Relaxed structures: P-3m1 Sb2Te(0001) on Pbam Ca2SnO4(010)

7 cells of Sb2Te(0001) on 6 of Ca2SnO4(010), with [1-540] along [103]; the film is strained by +0.7% and −0.9% in the plane and +0.4% along its normal. The learned potential PET-MAD placed the film on the substrate, for up to three pairs of terminations. DFT then relaxed up to 6 Å on each side of the interface, with the rest of the substrate held and the rest of the film rigid, and the same atoms of each slab alone.

The interface (48 Ca, 96 O, 42 Sb, 24 Sn and 21 Te atoms), relaxed in r2SCAN+rVV10:
231
Lattice="9.8038 5.7479 0 -9.8038 5.7479 0 0 0 50.4" pbc="T T F"
O 0 1.084 7.288
O -6.536 6.832 7.288
O -3.268 6.832 7.288
O 0 6.832 7.288
O 3.268 6.832 7.288
O 6.536 6.832 7.288
Sn -8.171 5.712 7.899
Sn -4.903 5.712 7.899
Sn -1.635 5.712 7.899
Sn 1.633 5.712 7.899
Sn 4.901 5.712 7.899
Sn 8.169 5.712 7.899
O -6.536 4.421 8.267
O -3.268 4.421 8.267
O 0 4.421 8.267
O 3.268 4.421 8.267
O 6.536 4.421 8.267
O 0 10.169 8.267
Ca -3.268 2.467 9.469
Ca 0 2.467 9.469
Ca 3.268 2.467 9.469
Ca -3.268 8.215 9.469
Ca 0 8.215 9.469
Ca 3.268 8.215 9.469
O -8.171 6.543 9.724
O -4.904 6.543 9.724
O -1.635 6.543 9.724
O 1.632 6.543 9.724
O 4.9 6.543 9.724
O 8.168 6.543 9.724
O -4.904 3.655 10.736
O -1.636 3.655 10.736
O 1.632 3.655 10.736
O 4.9 3.655 10.736
O -1.636 9.403 10.736
O 1.632 9.403 10.736
Ca -6.537 5.342 10.921
Ca -3.269 5.342 10.921
Ca -0.001 5.342 10.921
Ca 3.267 5.342 10.921
Ca 6.535 5.342 10.921
Ca -0.001 11.09 10.921
O 0 1.569 12.168
O -6.536 7.317 12.168
O -3.268 7.317 12.168
O 0 7.317 12.168
O 3.268 7.317 12.168
O 6.536 7.317 12.168
Sn -4.902 2.874 12.609
Sn -1.634 2.874 12.609
Sn 1.634 2.874 12.609
Sn 4.902 2.874 12.609
Sn -1.634 8.622 12.609
Sn 1.634 8.622 12.609
O -6.536 4.179 13.085
O -3.268 4.179 13.085
O 0 4.179 13.085
O 3.268 4.179 13.085
O 6.536 4.179 13.085
O 0 9.927 13.085
Ca 0 0.403 14.368
Ca -6.536 6.151 14.368
Ca -3.268 6.151 14.368
Ca 0 6.151 14.368
Ca 3.268 6.151 14.368
Ca 6.536 6.151 14.368
O -1.634 2.088 14.48
O 1.634 2.088 14.48
O -4.902 7.836 14.48
O -1.634 7.836 14.48
O 1.634 7.836 14.48
O 4.902 7.836 14.48
O -8.17 4.962 15.579
O -4.902 4.962 15.579
O -1.634 4.962 15.579
O 1.634 4.962 15.579
O 4.902 4.962 15.579
O 8.17 4.962 15.579
Ca -3.268 3.277 15.691
Ca 0 3.277 15.691
Ca 3.268 3.277 15.691
Ca -3.268 9.024 15.691
Ca 0 9.024 15.691
Ca 3.268 9.024 15.691
O 0 1.305 16.974
O -6.536 7.053 16.974
O -3.268 7.053 16.974
O 0 7.053 16.974
O 3.268 7.053 16.974
O 6.536 7.053 16.974
Sn -8.17 5.748 17.45
Sn -4.902 5.748 17.45
Sn -1.634 5.748 17.45
Sn 1.634 5.748 17.45
Sn 4.902 5.748 17.45
Sn 8.17 5.748 17.45
O -6.536 4.443 17.925
O -3.268 4.443 17.925
O 0 4.443 17.925
O 3.268 4.443 17.925
O 6.536 4.443 17.925
O 0 10.191 17.925
Ca -3.268 2.471 19.208
Ca 0 2.471 19.208
Ca 3.268 2.471 19.208
Ca -3.268 8.219 19.208
Ca 0 8.219 19.208
Ca 3.268 8.219 19.208
O -8.17 6.534 19.32
O -4.902 6.534 19.32
O -1.634 6.534 19.32
O 1.634 6.534 19.32
O 4.902 6.534 19.32
O 8.17 6.534 19.32
O -4.89 3.658 20.409
O -1.622 3.661 20.415
O 1.618 3.663 20.416
O 4.889 3.664 20.399
O -1.632 9.397 20.392
O 1.636 9.396 20.4
Ca -6.536 5.34 20.52
Ca -3.265 5.343 20.51
Ca -0.002 5.349 20.52
Ca 3.262 5.349 20.518
Ca 6.537 5.343 20.518
Ca 0.002 11.085 20.522
O -0.005 1.59 21.823
O -6.546 7.332 21.806
O -3.276 7.319 21.79
O 0.01 7.303 21.824
O 3.276 7.317 21.813
O 6.538 7.33 21.812
Sn -4.901 2.893 22.285
Sn -1.642 2.88 22.28
Sn 1.631 2.879 22.279
Sn 4.899 2.887 22.264
Sn -1.633 8.622 22.266
Sn 1.644 8.63 22.283
O -6.534 4.176 22.703
O -3.24 4.197 22.741
O 3.238 4.189 22.74
O 6.537 4.17 22.697
O 0.001 9.908 22.7
O -0.01 4.213 22.802
Ca -0.002 0.43 24.037
Ca -6.553 6.164 24.034
Ca -3.331 6.178 23.983
Ca 0.015 6.221 24.013
Ca 3.324 6.189 24.009
Ca 6.547 6.171 24.026
O -4.886 7.878 24.148
O -1.652 2.199 24.197
O 1.629 2.186 24.192
O -1.63 7.826 24.153
O 1.637 7.841 24.183
O 4.894 7.891 24.174
O -8.171 5.015 25.057
O -4.898 5.017 25.098
O 4.891 5 25.08
O 8.174 5.007 25.056
Ca 3.348 3.448 25.189
Ca -0.008 3.465 25.196
Ca -3.239 9.263 25.185
Ca -0.002 9.283 25.194
Ca -3.355 3.474 25.255
Ca 3.242 9.273 25.273
O 1.643 5.029 25.407
O -1.666 5.09 25.469
Sb -1.867 6.262 27.237
Sb 2.225 5.728 27.401
Sb -6.164 7.18 27.868
Sb -0.572 2.156 28.043
Sb -4.838 3.039 28.178
Sb 6.514 4.745 28.153
Sb 0.835 9.625 28.277
Sb -0.045 4.865 29.028
Sb -4.075 5.652 29.185
Sb 3.972 3.996 29.276
Sb -8.411 6.417 29.559
Sb 6.898 7.214 29.642
Sb -1.551 8.74 29.627
Sb 2.656 7.953 29.706
Sb -2.411 3.924 31.843
Sb -6.618 4.699 31.796
Sb 8.771 5.5 31.808
Sb 1.78 3.102 31.855
Sb 4.576 6.387 31.872
Sb 0.373 7.229 31.877
Sb -3.842 8.053 31.852
Sb -0.561 2.279 33.365
Sb -4.763 3.1 33.365
Sb 6.441 4.742 33.365
Sb 2.24 5.563 33.365
Sb -1.962 6.384 33.365
Sb -6.164 7.206 33.365
Sb 0.839 9.669 33.365
Te 4.118 3.937 35.939
Te -0.084 4.758 35.939
Te -4.285 5.579 35.939
Te -8.487 6.4 35.939
Te 6.919 7.221 35.939
Te 2.717 8.043 35.939
Te -1.484 8.864 35.939
Sb 1.78 3.112 37.631
Sb -2.421 3.933 37.631
Sb -6.623 4.754 37.631
Sb 8.783 5.575 37.631
Sb 4.582 6.397 37.631
Sb 0.38 7.218 37.631
Sb -3.822 8.039 37.631
Te -0.566 2.273 39.555
Te -4.767 3.094 39.555
Te 6.437 4.736 39.555
Te 2.235 5.558 39.555
Te -1.966 6.379 39.555
Te -6.168 7.2 39.555
Te 0.835 9.663 39.555
Sb 4.096 3.901 41.518
Sb -0.106 4.722 41.518
Sb -4.307 5.543 41.518
Sb -8.509 6.364 41.518
Sb 6.897 7.185 41.518
Sb 2.696 8.007 41.518
Sb -1.506 8.828 41.518
Te 1.754 3.068 43.194
Te -2.448 3.889 43.194
Te -6.649 4.71 43.194
Te 8.756 5.531 43.194
Te 4.555 6.352 43.194
Te 0.353 7.173 43.194
Te -3.848 7.995 43.194

The strained slab of P-3m1 Sb2Te(0001) alone (42 Sb and 21 Te atoms), relaxed in r2SCAN+rVV10:
63
Lattice="9.8038 5.7479 0 -9.8038 5.7479 0 0 0 28.8" pbc="T T F"
Sb -0.551 2.278 6.817
Sb -4.756 3.1 6.819
Sb 6.45 4.743 6.816
Sb 2.248 5.564 6.818
Sb -1.952 6.383 6.817
Sb -6.154 7.205 6.816
Sb 0.846 9.669 6.817
Sb 4.112 3.916 8.331
Sb -0.091 4.736 8.333
Sb -4.291 5.557 8.333
Sb -8.492 6.379 8.333
Sb 6.913 7.2 8.332
Sb 2.708 8.021 8.333
Sb -1.492 8.841 8.332
Sb 1.761 3.074 10.645
Sb -2.441 3.895 10.643
Sb -6.642 4.716 10.643
Sb 8.763 5.537 10.643
Sb 4.562 6.359 10.643
Sb 0.36 7.179 10.644
Sb -3.84 8.001 10.644
Sb -0.579 2.243 12.155
Sb -4.78 3.064 12.155
Sb 6.424 4.706 12.155
Sb 2.222 5.527 12.155
Sb -1.979 6.349 12.155
Sb -6.181 7.17 12.155
Sb 0.822 9.633 12.155
Te 4.1 3.901 14.729
Te -0.101 4.722 14.729
Te -4.303 5.543 14.729
Te -8.505 6.364 14.729
Te 6.901 7.186 14.729
Te 2.7 8.007 14.729
Te -1.502 8.828 14.729
Sb 1.763 3.076 16.421
Sb -2.439 3.897 16.421
Sb -6.64 4.719 16.421
Sb 8.766 5.54 16.421
Sb 4.564 6.361 16.421
Sb 0.362 7.182 16.421
Sb -3.839 8.003 16.421
Te -0.583 2.237 18.345
Te -4.785 3.058 18.345
Te 6.419 4.7 18.345
Te 2.218 5.522 18.345
Te -1.984 6.343 18.345
Te -6.186 7.164 18.345
Te 0.817 9.627 18.345
Sb 4.079 3.865 20.308
Sb -0.123 4.686 20.308
Sb -4.325 5.507 20.308
Sb -8.526 6.328 20.308
Sb 6.88 7.149 20.308
Sb 2.678 7.971 20.308
Sb -1.524 8.792 20.308
Te 1.736 3.032 21.984
Te -2.465 3.853 21.984
Te -6.667 4.674 21.984
Te 8.739 5.495 21.984
Te 4.537 6.316 21.984
Te 0.336 7.138 21.984
Te -3.866 7.959 21.984

The interface (48 Ca, 96 O, 42 Sb, 24 Sn and 21 Te atoms), relaxed in r2SCAN+rVV10:
231
Lattice="9.8038 5.7479 0 -9.8038 5.7479 0 0 0 50.4" pbc="T T F"
O 0 1.084 7.258
O -6.536 6.832 7.258
O -3.268 6.832 7.258
O 0 6.832 7.258
O 3.268 6.832 7.258
O 6.536 6.832 7.258
Sn -8.171 5.712 7.87
Sn -4.903 5.712 7.87
Sn -1.635 5.712 7.87
Sn 1.633 5.712 7.87
Sn 4.901 5.712 7.87
Sn 8.169 5.712 7.87
O -6.536 4.421 8.237
O -3.268 4.421 8.237
O 0 4.421 8.237
O 3.268 4.421 8.237
O 6.536 4.421 8.237
O 0 10.169 8.237
Ca -3.268 2.467 9.44
Ca 0 2.467 9.44
Ca 3.268 2.467 9.44
Ca -3.268 8.215 9.44
Ca 0 8.215 9.44
Ca 3.268 8.215 9.44
O -8.171 6.543 9.694
O -4.904 6.543 9.694
O -1.635 6.543 9.694
O 1.632 6.543 9.694
O 4.9 6.543 9.694
O 8.168 6.543 9.694
O -4.904 3.655 10.706
O -1.636 3.655 10.706
O 1.632 3.655 10.706
O 4.9 3.655 10.706
O -1.636 9.403 10.706
O 1.632 9.403 10.706
Ca -6.537 5.342 10.891
Ca -3.269 5.342 10.891
Ca -0.001 5.342 10.891
Ca 3.267 5.342 10.891
Ca 6.535 5.342 10.891
Ca -0.001 11.09 10.891
O 0 1.569 12.138
O -6.536 7.317 12.138
O -3.268 7.317 12.138
O 0 7.317 12.138
O 3.268 7.317 12.138
O 6.536 7.317 12.138
Sn -4.902 2.874 12.58
Sn -1.634 2.874 12.58
Sn 1.634 2.874 12.58
Sn 4.902 2.874 12.58
Sn -1.634 8.622 12.58
Sn 1.634 8.622 12.58
O -6.536 4.179 13.055
O -3.268 4.179 13.055
O 0 4.179 13.055
O 3.268 4.179 13.055
O 6.536 4.179 13.055
O 0 9.927 13.055
Ca 0 0.403 14.338
Ca -6.536 6.151 14.338
Ca -3.268 6.151 14.338
Ca 0 6.151 14.338
Ca 3.268 6.151 14.338
Ca 6.536 6.151 14.338
O -1.634 2.088 14.45
O 1.634 2.088 14.45
O -4.902 7.836 14.45
O -1.634 7.836 14.45
O 1.634 7.836 14.45
O 4.902 7.836 14.45
O -8.17 4.962 15.549
O -4.902 4.962 15.549
O -1.634 4.962 15.549
O 1.634 4.962 15.549
O 4.902 4.962 15.549
O 8.17 4.962 15.549
Ca -3.268 3.277 15.661
Ca 0 3.277 15.661
Ca 3.268 3.277 15.661
Ca -3.268 9.024 15.661
Ca 0 9.024 15.661
Ca 3.268 9.024 15.661
O 0 1.305 16.944
O -6.536 7.053 16.944
O -3.268 7.053 16.944
O 0 7.053 16.944
O 3.268 7.053 16.944
O 6.536 7.053 16.944
Sn -8.17 5.748 17.42
Sn -4.902 5.748 17.42
Sn -1.634 5.748 17.42
Sn 1.634 5.748 17.42
Sn 4.902 5.748 17.42
Sn 8.17 5.748 17.42
O -6.536 4.443 17.895
O -3.268 4.443 17.895
O 0 4.443 17.895
O 3.268 4.443 17.895
O 6.536 4.443 17.895
O 0 10.191 17.895
Ca -3.268 2.471 19.178
Ca 0 2.471 19.178
Ca 3.268 2.471 19.178
Ca -3.268 8.219 19.178
Ca 0 8.219 19.178
Ca 3.268 8.219 19.178
O -8.17 6.534 19.29
O -4.902 6.534 19.29
O -1.634 6.534 19.29
O 1.634 6.534 19.29
O 4.902 6.534 19.29
O 8.17 6.534 19.29
O -4.904 3.659 20.375
O -1.645 3.665 20.378
O 1.633 3.661 20.363
O 4.902 3.651 20.371
O -1.633 9.406 20.373
O 1.645 9.41 20.38
Ca -6.534 5.346 20.485
Ca -3.271 5.348 20.485
Ca -0.001 5.35 20.489
Ca 3.269 5.344 20.491
Ca 6.536 5.342 20.49
Ca 0 11.094 20.486
O -0.006 1.585 21.769
O -6.539 7.319 21.781
O -3.259 7.321 21.785
O 0.003 7.332 21.78
O 3.265 7.335 21.791
O 6.533 7.335 21.785
Sn -4.905 2.881 22.242
Sn -1.634 2.89 22.243
Sn 1.627 2.887 22.231
Sn 4.906 2.876 22.244
Sn -1.624 8.647 22.252
Sn 1.626 8.642 22.251
O -6.515 4.204 22.726
O -3.294 4.199 22.721
O -0.004 4.189 22.683
O 3.27 4.175 22.68
O 6.531 4.177 22.685
O 0.008 9.946 22.681
Ca -0.017 0.43 23.994
Ca -6.586 6.209 23.973
Ca -3.215 6.215 23.963
Ca 0.013 6.197 23.998
Ca 3.268 6.197 24.007
Ca 6.531 6.19 24.002
O 1.632 2.14 24.129
O -1.627 2.159 24.143
O -4.901 7.849 24.15
O -1.629 7.904 24.15
O 1.619 7.917 24.152
O 4.899 7.947 24.164
Ca -3.209 3.486 25.146
Ca 0.026 3.527 25.144
Ca 3.268 3.545 25.1
O -8.161 5.045 25.136
O -1.654 5.034 25.096
O 1.629 5.035 25.089
O 4.901 5.038 25.068
O 8.169 5.043 25.084
Ca 3.207 9.244 25.142
Ca -3.275 9.3 25.157
Ca -0.023 9.292 25.242
O -4.898 5.076 25.366
Te -4.789 5.788 27.39
Te 0.832 0.949 27.86
Te -0.534 5.005 28.017
Te 6.446 7.453 27.963
Te 2.22 8.256 28.053
Te -1.971 9.041 28.136
Te 3.658 4.12 28.175
Sb -6.974 5.066 29.42
Sb -2.933 4.202 29.502
Sb 1.25 3.313 29.684
Sb 8.368 5.839 29.68
Sb -4.405 8.039 29.668
Sb 4.142 6.635 29.806
Sb -0.145 7.444 29.843
Te -1.114 2.552 31.604
Te -5.268 3.376 31.607
Te 5.984 5.014 31.647
Te 1.791 5.804 31.648
Te 0.398 9.949 31.569
Te -2.421 6.609 31.67
Te -6.647 7.432 31.679
Sb 0.816 0.868 33.586
Sb 3.617 4.153 33.586
Sb -0.584 4.974 33.586
Sb -4.786 5.795 33.586
Sb 6.418 7.437 33.586
Sb 2.217 8.258 33.586
Sb -1.985 9.079 33.586
Te 1.282 3.33 35.279
Te -2.92 4.151 35.279
Te -7.122 4.972 35.279
Te 8.284 5.794 35.279
Te 4.083 6.615 35.279
Te -0.119 7.436 35.279
Te -4.32 8.257 35.279
Sb -1.046 2.523 37.852
Sb -5.247 3.345 37.852
Sb 5.957 4.987 37.852
Sb 1.755 5.808 37.852
Sb -2.446 6.629 37.852
Sb -6.648 7.45 37.852
Sb 0.355 9.914 37.852
Sb 0.821 0.877 39.363
Sb 3.622 4.161 39.363
Sb -0.579 4.982 39.363
Sb -4.781 5.803 39.363
Sb 6.423 7.446 39.363
Sb 2.222 8.267 39.363
Sb -1.98 9.088 39.363
Sb 1.281 3.329 41.674
Sb -2.921 4.151 41.674
Sb -7.123 4.972 41.674
Sb 8.283 5.793 41.674
Sb 4.082 6.614 41.674
Sb -0.12 7.435 41.674
Sb -4.322 8.256 41.674
Sb -1.059 2.502 43.184
Sb -5.261 3.323 43.184
Sb 5.943 4.965 43.184
Sb 1.742 5.787 43.184
Sb -2.46 6.608 43.184
Sb -6.662 7.429 43.184
Sb 0.341 9.892 43.184

The strained slab of P-3m1 Sb2Te(0001) alone (42 Sb and 21 Te atoms), relaxed in r2SCAN+rVV10:
63
Lattice="9.8038 5.7479 0 -9.8038 5.7479 0 0 0 28.8" pbc="T T F"
Te 0.832 0.889 6.801
Te 3.633 4.173 6.801
Te -0.569 4.994 6.801
Te -4.771 5.816 6.801
Te 6.434 7.458 6.801
Te 2.232 8.279 6.801
Te -1.969 9.1 6.801
Sb 1.294 3.36 8.47
Sb -2.908 4.181 8.47
Sb -7.109 5.002 8.47
Sb 8.297 5.823 8.47
Sb 4.095 6.644 8.47
Sb -0.107 7.465 8.47
Sb -4.308 8.286 8.47
Te -1.053 2.511 10.437
Te -5.255 3.332 10.437
Te 5.95 4.974 10.437
Te 1.748 5.796 10.437
Te -2.453 6.617 10.437
Te -6.655 7.438 10.437
Te 0.348 9.901 10.437
Sb 0.804 0.852 12.384
Sb 3.605 4.136 12.384
Sb -0.597 4.957 12.384
Sb -4.798 5.779 12.384
Sb 6.406 7.421 12.384
Sb 2.204 8.242 12.384
Sb -1.997 9.063 12.384
Te 1.269 3.314 14.078
Te -2.933 4.135 14.078
Te -7.134 4.956 14.078
Te 8.272 5.777 14.078
Te 4.07 6.598 14.078
Te -0.132 7.42 14.078
Te -4.333 8.241 14.078
Sb -1.058 2.507 16.651
Sb -5.26 3.328 16.651
Sb 5.944 4.971 16.651
Sb 1.743 5.792 16.651
Sb -2.459 6.613 16.651
Sb -6.661 7.434 16.651
Sb 0.342 9.897 16.651
Sb 0.808 0.86 18.161
Sb 3.61 4.145 18.161
Sb -0.592 4.966 18.161
Sb -4.794 5.787 18.161
Sb 6.411 7.429 18.161
Sb 2.209 8.251 18.161
Sb -1.993 9.072 18.161
Sb 1.268 3.313 20.472
Sb -2.934 4.134 20.472
Sb -7.136 4.955 20.472
Sb 8.271 5.777 20.472
Sb 4.069 6.598 20.472
Sb -0.133 7.419 20.472
Sb -4.334 8.24 20.472
Sb -1.072 2.486 21.983
Sb -5.274 3.307 21.983
Sb 5.931 4.949 21.983
Sb 1.729 5.77 21.983
Sb -2.473 6.591 21.983
Sb -6.674 7.413 21.983
Sb 0.328 9.876 21.983

The interface (48 Ca, 96 O, 42 Sb, 24 Sn and 21 Te atoms), relaxed in r2SCAN+rVV10:
231
Lattice="9.8038 5.7479 0 -9.8038 5.7479 0 0 0 50.4" pbc="T T F"
O -4.905 3.879 7.281
O -1.637 3.879 7.281
O 1.631 3.879 7.281
O 4.899 3.879 7.281
O -1.637 9.627 7.281
O 1.631 9.627 7.281
Ca -6.538 5.237 7.517
Ca -3.27 5.237 7.517
Ca -0.002 5.237 7.517
Ca 3.266 5.237 7.517
Ca 6.534 5.237 7.517
Ca -0.002 10.985 7.517
O 0 1.515 8.586
O -6.536 7.263 8.586
O -3.268 7.263 8.586
O 0 7.263 8.586
O 3.268 7.263 8.586
O 6.536 7.263 8.586
Sn -1.634 2.851 9.016
Sn 1.634 2.851 9.016
Sn -4.902 8.599 9.016
Sn -1.634 8.599 9.016
Sn 1.634 8.599 9.016
Sn 4.902 8.599 9.016
O -6.537 4.139 9.596
O -3.268 4.139 9.596
O -0.001 4.139 9.596
O 3.267 4.139 9.596
O 6.535 4.139 9.596
O -0.001 9.887 9.596
Ca 0.001 0.41 10.838
Ca -6.535 6.158 10.838
Ca -3.267 6.158 10.838
Ca 0.001 6.158 10.838
Ca 3.269 6.158 10.838
Ca 6.537 6.158 10.838
O -1.634 2.075 10.898
O 1.634 2.075 10.898
O -4.902 7.823 10.898
O -1.634 7.823 10.898
O 1.634 7.823 10.898
O 4.902 7.823 10.898
O -8.171 4.96 12.015
O -4.903 4.96 12.015
O -1.635 4.96 12.015
O 1.633 4.96 12.015
O 4.901 4.96 12.015
O 8.169 4.96 12.015
Ca -3.268 3.277 12.111
Ca 0 3.277 12.111
Ca 3.268 3.277 12.111
Ca -3.268 9.024 12.111
Ca 0 9.024 12.111
Ca 3.268 9.024 12.111
O 0 1.305 13.395
O -6.536 7.053 13.395
O -3.268 7.053 13.395
O 0 7.053 13.395
O 3.268 7.053 13.395
O 6.536 7.053 13.395
Sn -8.17 5.748 13.87
Sn -4.902 5.748 13.87
Sn -1.634 5.748 13.87
Sn 1.634 5.748 13.87
Sn 4.902 5.748 13.87
Sn 8.17 5.748 13.87
O -6.536 4.443 14.345
O -3.268 4.443 14.345
O 0 4.443 14.345
O 3.268 4.443 14.345
O 6.536 4.443 14.345
O 0 10.191 14.345
Ca -3.268 2.471 15.629
Ca 0 2.471 15.629
Ca 3.268 2.471 15.629
Ca -3.268 8.219 15.629
Ca 0 8.219 15.629
Ca 3.268 8.219 15.629
O -8.17 6.534 15.74
O -4.902 6.534 15.74
O -1.634 6.534 15.74
O 1.634 6.534 15.74
O 4.902 6.534 15.74
O 8.17 6.534 15.74
O -4.902 3.66 16.84
O -1.634 3.66 16.84
O 1.634 3.66 16.84
O 4.902 3.66 16.84
O -1.634 9.408 16.84
O 1.634 9.408 16.84
Ca -6.536 5.345 16.951
Ca -3.268 5.345 16.951
Ca 0 5.345 16.951
Ca 3.268 5.345 16.951
Ca 6.536 5.345 16.951
Ca 0 11.093 16.951
O 0 1.569 18.235
O -6.536 7.317 18.235
O -3.268 7.317 18.235
O 0 7.317 18.235
O 3.268 7.317 18.235
O 6.536 7.317 18.235
Sn -4.902 2.874 18.71
Sn -1.634 2.874 18.71
Sn 1.634 2.874 18.71
Sn 4.902 2.874 18.71
Sn -1.634 8.622 18.71
Sn 1.634 8.622 18.71
O -6.536 4.179 19.185
O -3.268 4.179 19.185
O 0 4.179 19.185
O 3.268 4.179 19.185
O 6.536 4.179 19.185
O 0 9.927 19.185
Ca 0.001 0.416 20.477
Ca -6.525 6.167 20.484
Ca -3.263 6.154 20.465
Ca -0.003 6.153 20.473
Ca 3.26 6.155 20.5
Ca 6.527 6.157 20.487
O -1.637 2.091 20.567
O 1.639 2.098 20.571
O -4.892 7.842 20.576
O -1.634 7.834 20.569
O 1.627 7.835 20.574
O 4.897 7.841 20.571
Ca -3.269 3.282 21.741
Ca 0 3.283 21.74
O -1.634 4.948 21.673
O -8.158 4.968 21.661
O -4.87 4.979 21.701
O 1.61 4.971 21.721
O 4.886 4.958 21.707
O 8.163 4.964 21.669
Ca -3.266 9.042 21.748
Ca -0.003 9.05 21.724
Ca 3.273 9.045 21.739
Ca 3.263 3.288 21.772
O 0.008 1.289 22.972
O -6.506 7.04 23.003
O 3.239 7.03 23.006
O 6.524 7.028 22.991
O -3.196 7.046 23.077
O -0.076 7.037 23.06
Sn -8.159 5.747 23.538
Sn -1.639 5.714 23.549
Sn 8.173 5.749 23.546
Sn -4.904 5.748 23.584
Sn 4.892 5.742 23.586
Sn 1.632 5.75 23.599
O 0.006 10.154 23.93
O -6.521 4.404 23.953
O -3.24 4.428 24.026
O -0.026 4.439 24.045
O 3.24 4.41 24.039
O 6.536 4.407 23.984
Ca -3.26 2.39 25.108
Ca 0.015 2.376 25.116
Ca -3.294 8.2 25.12
Ca -0.023 8.225 25.063
Ca 3.274 8.2 25.106
Ca 3.263 2.391 25.203
O -1.62 0.998 25.277
O -8.154 6.714 25.275
O -4.879 6.752 25.317
O 1.591 6.83 25.311
O 4.879 6.779 25.299
O -1.644 6.709 25.503
Sb -1.545 5.502 27.241
Sb -5.782 4.556 27.839
Sb 2.689 6.176 27.894
Sb -0.21 9.632 27.983
Sb -4.476 8.812 28.096
Sb 1.175 2.241 28.196
Sb 6.822 7.126 28.171
Sb -3.74 6.183 29.118
Sb 0.189 6.978 29.153
Sb -8.048 5.428 29.459
Sb 4.413 7.925 29.55
Sb -1.184 3.082 29.62
Sb 7.274 4.623 29.572
Sb 3.03 3.868 29.686
Sb -0.681 0.615 31.79
Sb -6.265 7.114 31.834
Sb -2.063 7.939 31.843
Sb 2.115 8.755 31.847
Sb -3.478 3.814 31.853
Sb 0.717 4.644 31.864
Sb 4.927 5.48 31.862
Sb 1.189 2.193 33.363
Sb -5.814 4.656 33.363
Sb -1.612 5.477 33.363
Sb 2.589 6.298 33.363
Sb 6.791 7.12 33.363
Sb -4.413 8.762 33.363
Sb -0.212 9.583 33.363
Te -1.135 2.998 35.937
Te 3.067 3.819 35.937
Te 7.268 4.64 35.937
Te -8.138 5.461 35.937
Te -3.936 6.282 35.937
Te 0.266 7.104 35.937
Te 4.467 7.925 35.937
Sb -0.671 0.538 37.629
Sb -3.472 3.823 37.629
Sb 0.729 4.644 37.629
Sb 4.931 5.465 37.629
Sb -6.273 7.107 37.629
Sb -2.072 7.928 37.629
Sb 2.13 8.75 37.629
Te 1.184 2.199 39.552
Te -5.819 4.662 39.552
Te -1.617 5.483 39.552
Te 2.585 6.304 39.552
Te 6.786 7.125 39.552
Te -4.418 8.768 39.552
Te -0.216 9.589 39.552
Sb -1.156 3.034 41.515
Sb 3.045 3.855 41.515
Sb 7.247 4.676 41.515
Sb -8.159 5.497 41.515
Sb -3.958 6.319 41.515
Sb 0.244 7.14 41.515
Sb 4.446 7.961 41.515
Te -0.698 0.583 43.192
Te -3.499 3.867 43.192
Te 0.703 4.688 43.192
Te 4.904 5.509 43.192
Te -6.3 7.152 43.192
Te -2.098 7.973 43.192
Te 2.103 8.794 43.192
